Relaxed point defects in WTa3 (Fm-3m)

Each is one defect in a periodic cell, named by the atoms that it adds and removes. Nearby atoms may have rearranged, and its site needn't be the most stable one. Unless it was free, the lattice is the bulk crystal's, which may come from another functional.

One interstitial H atom (HTa24W8), relaxed in r2SCAN with the lattice free:
33
Lattice="-6.5342 -0.0033 6.5338 -6.5309 6.5378 0 -6.5342 -0.0033 -6.5338" pbc="T T T"
W -6.531 0.005 -6.521
W -9.8 3.273 -6.52
Ta -8.156 1.647 -4.895
Ta -11.434 4.912 -4.89
W -9.737 0.041 -3.261
Ta -6.529 0.006 -3.261
W -13.064 3.282 -3.261
Ta -9.8 3.281 -3.261
W -6.537 3.263 -3.261
Ta -8.156 1.647 -1.627
Ta -4.901 1.637 -1.629
Ta -11.431 1.654 -1.62
Ta -14.691 4.911 -1.627
Ta -11.434 4.912 -1.632
Ta -8.169 4.912 -1.628
Ta -9.801 0.006 0.008
W -6.531 0.005 -0.001
Ta -3.267 0.009 0.003
Ta -13.072 3.268 -0.003
W -9.8 3.273 -0.003
Ta -6.538 3.271 0.014
Ta -11.435 1.634 1.641
Ta -8.173 1.646 1.634
Ta -4.897 1.657 1.632
Ta -14.703 4.909 1.639
Ta -11.432 4.878 1.591
Ta -8.157 4.914 1.639
W -9.803 0.007 3.273
Ta -6.577 0.031 3.273
Ta -9.794 3.267 3.273
H -11.385 5.782 3.273
Ta -8.173 1.646 4.912
Ta -11.432 4.878 4.954
